Relaxed surfaces of I6Cs2Sn (Fm-3m)

Miller indices refer to the conventional cell with roughly a = 11.9 Å. A slab's termination, or an adsorbate's site, needn't be the most stable one. Unless it was free, the lattice is the bulk crystal's, which may come from another functional.

A (111) slab (4 Cs, 12 I and 2 Sn atoms), relaxed in r2SCAN:
18
Lattice="8.3708 0 0 -4.1854 7.2493 0 0 0 26.6321" pbc="T T F"
I 0 2.377 8.22
I -2.127 6.061 8.22
I 2.127 6.061 8.22
Cs 4.185 2.416 8.479
Sn 0 0 9.834
I 2.024 1.168 11.556
I 6.347 1.168 11.556
Cs 0 4.833 11.591
I 4.185 4.912 11.556
Cs 0 0 15.041
I -2.024 3.664 15.076
I 2.024 3.664 15.076
I 0 7.17 15.076
Sn 0 4.833 16.799
Cs 4.185 2.416 18.153
I 0 2.456 18.412
I -2.059 6.022 18.412
I 2.059 6.022 18.412

A (331) slab (8 Cs, 24 I and 4 Sn atoms), relaxed in r2SCAN:
36
Lattice="8.3708 0 0 4.1854 18.2437 0 0 0 28.4984" pbc="T T F"
I 2.092 1.544 8.195
I 6.279 1.544 8.195
I 8.371 4.807 9.531
Cs 4.185 4.711 9.766
Sn 8.371 1.974 10.082
I 4.185 17.421 10.824
Cs 8.371 17.655 10.924
I 2.119 8.154 11.019
I 6.251 8.154 11.019
I 2.001 2.451 12.175
I 6.37 2.451 12.175
I 4.185 11.455 12.265
Cs 8.371 11.313 12.505
Sn 4.185 8.656 12.947
I 6.363 14.878 13.497
I 10.379 14.878 13.497
Cs 8.371 5.721 13.628
I 4.185 5.852 13.64
Cs 8.371 0.04 14.87
I 8.371 18.153 14.858
I 2.178 9.127 15.002
I 6.193 9.127 15.002
Sn 8.371 15.349 15.551
Cs 4.185 12.692 15.993
I 8.371 12.55 16.233
I 2.001 3.31 16.323
I 6.37 3.31 16.323
I 6.305 15.851 17.479
I 10.437 15.851 17.479
Cs 4.185 6.35 17.574
I 8.371 6.584 17.674
Sn 8.371 3.787 18.416
Cs 4.185 1.05 18.732
I 8.371 0.954 18.968
I 2.092 4.217 20.304
I 6.279 4.217 20.304

A (110) slab (6 Cs, 18 I and 3 Sn atoms), relaxed in r2SCAN:
27
Lattice="8.3708 0 0 0 11.8381 0 0 0 28.8305" pbc="T T F"
I 2.089 0 8.224
I 6.281 0 8.224
Sn 0 0 10.161
I 0 2.889 10.259
I 0 8.949 10.259
Cs 4.185 2.703 10.433
Cs 4.185 9.135 10.433
I 2 0 12.308
I 6.371 0 12.308
I 2.154 5.919 12.362
I 6.216 5.919 12.362
Cs 0 2.944 14.415
I 4.185 3.034 14.415
Sn 4.185 5.919 14.415
I 4.185 8.804 14.415
Cs 0 8.894 14.415
I 2 0 16.523
I 6.371 0 16.523
I 2.154 5.919 16.468
I 6.216 5.919 16.468
Cs 4.185 2.703 18.398
Cs 4.185 9.135 18.398
I 0 2.889 18.571
I 0 8.949 18.571
Sn 0 0 18.669
I 2.089 0 20.606
I 6.281 0 20.606

A (211) slab (10 Cs, 30 I and 5 Sn atoms), relaxed in r2SCAN with the first 18 atoms held:
45
Lattice="8.3708 0 0 0 20.5042 0 0 0 29.6399" pbc="T T F"
I 2.146 1.666 12.962
I 6.225 1.666 12.962
I 2.04 12.004 13.023
I 6.331 12.004 13.023
I 4.185 18.839 14.14
Cs 0 8.543 14.201
Sn 0 13.669 14.201
Cs 0 18.796 14.201
I 4.185 8.5 14.262
I 2.146 5.169 15.439
I 6.225 5.169 15.439
I 2.04 15.335 15.378
I 6.331 15.335 15.378
Cs 4.185 1.709 16.617
Sn 4.185 6.835 16.617
I 0 12.004 16.556
Cs 4.185 11.961 16.617
I 0 1.666 16.678
I 1.968 5.109 8.226
I 6.403 5.109 8.226
I 4.185 1.697 9.43
Cs 0 1.692 9.615
Sn 0 6.535 9.675
I 1.974 8.404 10.404
I 6.397 8.404 10.404
I 2.129 18.828 10.618
I 6.242 18.828 10.618
Cs 4.185 5.139 11.741
Sn 4.185 20.482 11.746
I 0 15.377 11.858
I 0 5.016 11.978
Cs 4.185 15.415 12.031
I 2.014 18.807 17.742
I 6.357 18.807 17.742
I 2.128 8.479 17.781
I 6.243 8.479 17.781
Cs 0 5.02 18.772
Cs 0 15.439 18.76
I 4.185 5.109 18.947
Sn 0 20.442 19.019
I 4.185 15.075 19.284
I 2.055 1.534 20.226
I 6.316 1.534 20.226
Cs 4.185 18.529 20.901
I 0 18.595 21.297
